Relaxed surfaces of MgV2O5 (Cmcm)

Miller indices refer to the conventional cell with roughly a = 3.7 Å, b = 10.2 Å, c = 11.2 Å. A slab's termination, or an adsorbate's site, needn't be the most stable one. Unless it was free, the lattice is the bulk crystal's, which may come from another functional.

A (010) slab (8 Mg, 40 O and 16 V atoms), relaxed in r2SCAN+U:
64
Lattice="7.3453 0 0 0 11.0194 0 0 0 23.7338" pbc="T T F"
O 3.662 1.145 5.962
O 7.335 1.13 5.968
O 3.662 4.377 5.968
O 7.339 4.366 5.964
Mg 0.001 8.263 7.193
Mg 3.673 8.26 7.189
V 3.659 1.041 7.534
V 7.333 1.036 7.541
V 3.661 4.47 7.54
V 7.334 4.466 7.536
O 1.837 8.261 7.64
O 5.509 8.262 7.639
O 0.001 6.432 8.001
O 3.673 6.434 8.012
O 0.001 10.089 8.014
O 3.673 10.093 7.994
O 1.825 0.836 8.26
O 5.495 0.836 8.257
O 1.823 4.668 8.26
O 5.497 4.668 8.259
O 3.66 2.754 8.519
O 7.332 2.751 8.519
V 1.836 6.532 8.694
V 5.513 6.533 8.693
V 1.842 9.992 8.692
V 5.507 9.993 8.691
Mg 1.823 2.751 9.381
Mg 5.496 2.753 9.383
O 1.822 6.913 10.267
O 5.514 6.922 10.264
O 1.848 9.611 10.266
O 5.49 9.618 10.266
O 1.804 1.403 10.972
O 5.502 1.41 10.972
O 1.833 4.1 10.973
O 5.482 4.108 10.969
Mg 1.831 8.266 11.855
Mg 5.502 8.271 11.855
V 1.809 1.029 12.548
V 5.489 1.029 12.546
V 1.817 4.49 12.544
V 5.483 4.49 12.543
O 3.666 8.27 12.718
O 7.339 8.269 12.716
O 1.832 6.354 12.979
O 5.502 6.353 12.977
O 1.829 10.186 12.98
O 5.504 10.185 12.979
O 3.651 0.933 13.226
O 7.323 0.931 13.245
O 3.651 4.59 13.237
O 7.324 4.588 13.222
O 1.815 2.762 13.6
O 5.487 2.76 13.596
V 3.666 6.557 13.701
V 7.337 6.553 13.695
V 3.665 9.986 13.698
V 7.338 9.98 13.702
Mg 3.651 2.759 14.046
Mg 7.323 2.764 14.046
O 7.332 6.644 15.268
O 3.662 6.661 15.273
O 3.661 9.894 15.27
O 7.331 9.87 15.273

A (010) slab with H added as an adsorbate (1 H, 8 Mg, 40 O and 16 V atoms, net moment 1 μB), relaxed in r2SCAN+U with the first 26 atoms held:
65
Lattice="7.3453 0 0 0 11.0194 0 0 0 23.7338" pbc="T T F"
O 3.662 1.145 5.962
O 7.335 1.13 5.968
O 3.662 4.377 5.968
O 7.339 4.366 5.964
Mg 0.001 8.263 7.193
Mg 3.673 8.26 7.189
V 3.659 1.041 7.534
V 7.333 1.036 7.541
V 3.661 4.47 7.54
V 7.334 4.466 7.536
O 1.837 8.261 7.64
O 5.509 8.262 7.639
O 0.001 6.432 8.001
O 3.673 6.434 8.012
O 0.001 10.089 8.014
O 3.673 10.093 7.994
O 1.825 0.836 8.26
O 5.495 0.836 8.257
O 1.823 4.668 8.26
O 5.497 4.668 8.259
O 3.66 2.754 8.519
O 7.332 2.751 8.519
V 1.836 6.532 8.694
V 5.513 6.533 8.693
V 1.842 9.992 8.692
V 5.507 9.993 8.691
Mg 1.818 2.774 9.385
Mg 5.502 2.773 9.385
O 1.804 6.891 10.271
O 5.533 6.893 10.27
O 1.852 9.608 10.269
O 5.483 9.61 10.269
O 1.504 1.394 10.874
O 5.819 1.393 10.874
O 2.014 4.062 11.04
O 5.304 4.06 11.039
Mg 1.83 8.23 11.843
Mg 5.504 8.232 11.844
V 1.754 0.956 12.408
V 5.559 0.957 12.408
V 1.901 4.401 12.622
V 5.407 4.4 12.621
O 3.657 0.821 12.668
O 7.34 8.203 12.716
O 3.667 8.277 12.664
O 1.854 6.294 13
O 5.482 6.292 12.999
O 1.823 10.12 13.01
O 5.51 10.12 13.015
O 7.328 4.489 13.204
O 7.33 0.816 13.259
O 1.856 2.604 13.547
O 5.457 2.604 13.546
O 3.656 4.55 13.467
V 3.663 10.059 13.629
V 7.34 6.463 13.669
V 3.668 6.598 13.717
V 7.338 9.897 13.733
Mg 7.329 2.654 13.972
Mg 3.656 2.26 14.162
O 3.658 0.433 15.096
O 7.337 6.559 15.244
O 3.664 7.071 15.232
O 7.34 9.768 15.311
H 3.654 0.133 16.008

A (010) slab (8 Mg, 40 O and 16 V atoms), relaxed in r2SCAN+U with the first 26 atoms held:
64
Lattice="7.3453 0 0 0 11.0194 0 0 0 23.7338" pbc="T T F"
O 3.662 1.145 5.962
O 7.335 1.13 5.968
O 3.662 4.377 5.968
O 7.339 4.366 5.964
Mg 0.001 8.263 7.193
Mg 3.673 8.26 7.189
V 3.659 1.041 7.534
V 7.333 1.036 7.541
V 3.661 4.47 7.54
V 7.334 4.466 7.536
O 1.837 8.261 7.64
O 5.509 8.262 7.639
O 0.001 6.432 8.001
O 3.673 6.434 8.012
O 0.001 10.089 8.014
O 3.673 10.093 7.994
O 1.825 0.836 8.26
O 5.495 0.836 8.257
O 1.823 4.668 8.26
O 5.497 4.668 8.259
O 3.66 2.754 8.519
O 7.332 2.751 8.519
V 1.836 6.532 8.694
V 5.513 6.533 8.693
V 1.842 9.992 8.692
V 5.507 9.993 8.691
Mg 1.814 2.785 9.375
Mg 5.505 2.784 9.374
O 1.828 6.88 10.276
O 5.51 6.88 10.275
O 1.874 9.583 10.263
O 5.461 9.583 10.262
O 1.444 1.393 10.825
O 5.88 1.39 10.822
O 1.996 4.029 11.066
O 5.322 4.027 11.064
Mg 1.847 8.197 11.88
Mg 5.49 8.198 11.879
V 1.724 0.953 12.349
V 5.591 0.955 12.346
O 3.658 0.786 12.505
V 1.903 4.359 12.651
V 5.406 4.359 12.65
O 7.341 8.176 12.715
O 3.669 8.294 12.824
O 1.817 10.127 12.939
O 5.517 10.128 12.94
O 1.856 6.259 13.009
O 5.483 6.257 13.008
O 7.33 0.81 13.219
O 7.329 4.435 13.259
O 3.656 4.518 13.446
V 3.666 10.171 13.541
O 1.881 2.529 13.579
O 5.433 2.529 13.577
V 7.342 6.434 13.681
V 7.339 9.889 13.697
V 3.67 6.525 13.775
Mg 7.329 2.606 14.019
Mg 3.657 2.048 14.193
O 3.662 0.048 14.943
O 7.339 6.562 15.25
O 3.666 6.806 15.326
O 7.335 9.769 15.269
